Relaxed structures: Fm-3m Li2Se(111) on I4/mmm Ba2ZrO4(001)

6 cells of Li2Se(111) on 5 of Ba2ZrO4(001), with [10-1] along [010]; the film is strained by −0.7% and −4.4% in the plane and +1.2% along its normal. The learned potential PET-MAD placed the film on the substrate, for up to three pairs of terminations. DFT then relaxed up to 6 Å on each side of the interface, with the rest of the substrate held and the rest of the film rigid, and the same atoms of each slab alone.

The interface (30 Ba, 72 Li, 60 O, 36 Se and 15 Zr atoms), relaxed in r2SCAN+rVV10:
213
Lattice="4.1816 0 0 0 20.9081 0 0 0 51.84" pbc="T T F"
O 4.17 0.004 6.56
O 4.17 4.186 6.56
O 4.17 8.367 6.56
O 4.17 12.549 6.56
O 4.17 16.731 6.56
Ba 2.094 2.093 6.679
Ba 2.094 6.275 6.679
Ba 2.094 10.457 6.679
Ba 2.094 14.638 6.679
Ba 2.094 18.82 6.679
Zr 4.179 0.002 8.624
O 4.175 2.093 8.63
O 2.086 4.179 8.628
Zr 4.179 4.184 8.624
O 4.175 6.275 8.63
O 2.086 8.36 8.628
Zr 4.179 8.366 8.624
O 4.175 10.457 8.63
O 2.086 12.542 8.628
Zr 4.179 12.547 8.624
O 4.175 14.638 8.63
O 2.086 16.724 8.628
Zr 4.179 16.729 8.624
O 4.175 18.82 8.63
O 2.086 20.905 8.628
Ba 2.088 2.091 10.633
Ba 2.088 6.273 10.633
Ba 2.088 10.454 10.633
Ba 2.088 14.636 10.633
Ba 2.088 18.818 10.633
O 4.176 0.008 10.775
O 4.176 4.19 10.775
O 4.176 8.371 10.775
O 4.176 12.553 10.775
O 4.176 16.735 10.775
O 2.091 2.091 13.238
O 2.091 6.272 13.238
O 2.091 10.454 13.238
O 2.091 14.636 13.238
O 2.091 18.817 13.238
Ba 0 0 13.374
Ba 0 4.182 13.374
Ba 0 8.363 13.374
Ba 0 12.545 13.374
Ba 0 16.726 13.374
O 2.091 0 15.356
O 0 2.091 15.356
Zr 2.091 2.091 15.356
O 2.091 4.182 15.356
O 0 6.272 15.356
Zr 2.091 6.272 15.356
O 2.091 8.363 15.356
O 0 10.454 15.356
Zr 2.091 10.454 15.356
O 2.091 12.545 15.356
O 0 14.636 15.356
Zr 2.091 14.636 15.356
O 2.091 16.726 15.356
O 0 18.817 15.356
Zr 2.091 18.817 15.356
Ba 0 0 17.339
Ba 0 4.182 17.339
Ba 0 8.363 17.339
Ba 0 12.545 17.339
Ba 0 16.726 17.339
O 2.091 2.091 17.475
O 2.091 6.272 17.475
O 2.091 10.454 17.475
O 2.091 14.636 17.475
O 2.091 18.817 17.475
O 0.054 4.258 19.913
O 4.169 16.798 19.888
O 4.181 20.858 19.909
Ba 2.103 2.093 20.046
O 4.18 12.402 20.018
Ba 2.101 6.331 20.132
O 4.171 8.428 20.087
Ba 2.087 14.591 20.077
Ba 2.09 18.826 20.052
Ba 2.087 10.431 20.165
O 0.017 2.082 21.897
O 4.178 14.647 21.902
Zr 0.031 4.185 22.013
O 2.13 4.206 22.028
O 2.081 16.738 21.986
Zr 4.172 16.759 21.982
Zr 0.007 20.892 22.017
O 2.094 20.893 22.033
O 0.014 6.264 22.144
O 2.088 12.516 22.133
O 0 18.828 22.087
O 2.083 8.392 22.233
Zr 4.177 8.354 22.24
Zr 4.179 12.536 22.151
O 4.179 10.461 22.441
Ba 2.139 2.036 23.873
Ba 2.081 14.747 23.873
O 4.167 0.105 24.116
O 0.107 3.956 24.084
O 4.16 16.697 24.067
Ba 2.09 6.145 24.215
O 0.001 12.945 24.205
Ba 2.062 18.86 24.165
O 4.138 8.163 24.32
Ba 2.095 10.426 24.335
Li 0.306 3.597 25.828
Li 4.141 16.72 25.846
Li 0.003 13.573 25.944
Li 4.106 0.269 25.992
Li 4.08 7.797 26.132
Se 1.827 1.69 27.085
Se 1.931 15.464 27.066
Se 4.009 18.923 27.097
Se 3.915 5.356 27.242
Se 1.948 8.593 27.311
Se 4.01 11.85 27.522
Li 1.913 20.088 27.918
Li 3.862 2.848 28.144
Li 1.838 6.214 28.123
Li 1.95 13.31 28.142
Li 4.027 9.415 28.223
Li 1.923 10.832 28.219
Li 3.982 16.652 28.217
Li 1.845 1.576 29.733
Li 3.991 19.047 29.716
Li 3.965 5.124 29.794
Li 1.893 15.544 29.79
Li 1.914 8.457 29.899
Li 3.996 12.073 29.968
Se 3.96 2.741 30.705
Se 3.992 9.694 30.747
Se 1.9 13.188 30.747
Se 3.983 16.656 30.722
Se 1.895 20.145 30.683
Se 1.881 6.207 30.779
Li 3.981 0.383 31.623
Li 1.89 3.867 31.623
Li 3.981 7.352 31.623
Li 1.89 10.837 31.623
Li 3.981 14.321 31.623
Li 1.89 17.806 31.623
Li 3.983 2.74 33.329
Li 1.892 6.225 33.329
Li 3.983 9.71 33.329
Li 1.892 13.194 33.329
Li 3.983 16.679 33.329
Li 1.892 20.164 33.329
Se 3.982 0.4 34.215
Se 1.891 3.885 34.215
Se 3.982 7.37 34.215
Se 1.891 10.854 34.215
Se 3.982 14.339 34.215
Se 1.891 17.824 34.215
Li 1.89 1.544 35.101
Li 3.981 5.029 35.101
Li 1.89 8.514 35.101
Li 3.981 11.998 35.101
Li 1.89 15.483 35.101
Li 3.981 18.968 35.101
Li 3.983 0.417 36.807
Li 1.892 3.902 36.807
Li 3.983 7.386 36.807
Li 1.892 10.871 36.807
Li 3.983 14.356 36.807
Li 1.892 17.841 36.807
Se 1.891 1.562 37.694
Se 3.982 5.046 37.694
Se 1.891 8.531 37.694
Se 3.982 12.016 37.694
Se 1.891 15.501 37.694
Se 3.982 18.985 37.694
Li 3.981 2.706 38.579
Li 1.89 6.19 38.579
Li 3.981 9.675 38.579
Li 1.89 13.16 38.579
Li 3.981 16.645 38.579
Li 1.89 20.129 38.579
Li 1.892 1.579 40.285
Li 3.983 5.063 40.285
Li 1.892 8.548 40.285
Li 3.983 12.033 40.285
Li 1.892 15.518 40.285
Li 3.983 19.002 40.285
Se 3.979 2.717 41.151
Se 1.888 6.202 41.151
Se 3.979 9.686 41.151
Se 1.888 13.171 41.151
Se 3.979 16.656 41.151
Se 1.888 20.14 41.151
Li 3.979 0.372 42.047
Li 1.888 3.857 42.047
Li 3.979 7.342 42.047
Li 1.888 10.826 42.047
Li 3.979 14.311 42.047
Li 1.888 17.796 42.047
Li 3.985 2.729 43.724
Li 1.895 6.214 43.724
Li 3.985 9.698 43.724
Li 1.895 13.183 43.724
Li 3.985 16.668 43.724
Li 1.895 20.152 43.724
Se 3.979 0.389 44.652
Se 1.889 3.874 44.652
Se 3.979 7.359 44.652
Se 1.889 10.844 44.652
Se 3.979 14.328 44.652
Se 1.889 17.813 44.652
Li 1.888 1.532 45.379
Li 3.979 5.016 45.379
Li 1.888 8.501 45.379
Li 3.979 11.986 45.379
Li 1.888 15.47 45.379
Li 3.979 18.955 45.379

The strained slab of Fm-3m Li2Se(111) alone (72 Li and 36 Se atoms), relaxed in r2SCAN+rVV10:
108
Lattice="4.1816 0 0 0 20.9081 0 0 0 32" pbc="T T F"
Li 3.993 0.437 6.581
Li 1.901 3.922 6.582
Li 3.993 7.407 6.58
Li 1.901 10.892 6.578
Li 3.994 14.378 6.584
Li 1.903 17.859 6.583
Se 1.901 1.579 7.306
Se 3.992 5.064 7.306
Se 1.901 8.549 7.305
Se 3.992 12.033 7.305
Se 1.902 15.517 7.31
Se 3.993 19.002 7.307
Li 3.993 2.73 8.229
Li 1.902 6.216 8.23
Li 3.992 9.699 8.23
Li 1.903 13.181 8.229
Li 3.99 16.669 8.234
Li 1.901 20.152 8.229
Li 1.9 1.595 9.901
Li 3.992 5.078 9.9
Li 1.899 8.564 9.902
Li 3.99 12.049 9.903
Li 1.896 15.533 9.9
Li 3.991 19.018 9.902
Se 3.989 2.734 10.8
Se 1.898 6.219 10.8
Se 3.988 9.703 10.8
Se 1.897 13.187 10.8
Se 3.988 16.672 10.8
Se 1.897 20.157 10.801
Li 3.987 0.388 11.666
Li 1.896 3.872 11.666
Li 3.987 7.357 11.666
Li 1.896 10.842 11.666
Li 3.987 14.326 11.666
Li 1.896 17.811 11.666
Li 3.99 2.745 13.372
Li 1.899 6.23 13.372
Li 3.99 9.715 13.372
Li 1.899 13.199 13.372
Li 3.99 16.684 13.372
Li 1.899 20.169 13.372
Se 3.988 0.405 14.258
Se 1.897 3.89 14.258
Se 3.988 7.374 14.258
Se 1.897 10.859 14.258
Se 3.988 14.344 14.258
Se 1.897 17.828 14.258
Li 1.896 1.549 15.144
Li 3.987 5.034 15.144
Li 1.896 8.518 15.144
Li 3.987 12.003 15.144
Li 1.896 15.488 15.144
Li 3.987 18.973 15.144
Li 3.99 0.422 16.85
Li 1.899 3.907 16.85
Li 3.99 7.391 16.85
Li 1.899 10.876 16.85
Li 3.99 14.361 16.85
Li 1.899 17.846 16.85
Se 1.897 1.567 17.736
Se 3.988 5.051 17.736
Se 1.897 8.536 17.736
Se 3.988 12.021 17.736
Se 1.897 15.505 17.736
Se 3.988 18.99 17.736
Li 3.987 2.711 18.622
Li 1.896 6.195 18.622
Li 3.987 9.68 18.622
Li 1.896 13.165 18.622
Li 3.987 16.649 18.622
Li 1.896 20.134 18.622
Li 1.899 1.584 20.328
Li 3.99 5.068 20.328
Li 1.899 8.553 20.328
Li 3.99 12.038 20.328
Li 1.899 15.522 20.328
Li 3.99 19.007 20.328
Se 3.986 2.722 21.195
Se 1.895 6.207 21.195
Se 3.986 9.691 21.195
Se 1.895 13.176 21.195
Se 3.986 16.661 21.195
Se 1.895 20.145 21.195
Li 3.986 0.377 22.09
Li 1.895 3.862 22.09
Li 3.986 7.347 22.09
Li 1.895 10.831 22.09
Li 3.986 14.316 22.09
Li 1.895 17.801 22.09
Li 3.992 2.734 23.767
Li 1.901 6.219 23.767
Li 3.992 9.703 23.767
Li 1.901 13.188 23.767
Li 3.992 16.673 23.767
Li 1.901 20.157 23.767
Se 3.986 0.394 24.695
Se 1.895 3.879 24.695
Se 3.986 7.364 24.695
Se 1.895 10.848 24.695
Se 3.986 14.333 24.695
Se 1.895 17.818 24.695
Li 1.895 1.536 25.422
Li 3.985 5.021 25.422
Li 1.895 8.506 25.422
Li 3.985 11.991 25.422
Li 1.895 15.475 25.422
Li 3.985 18.96 25.422
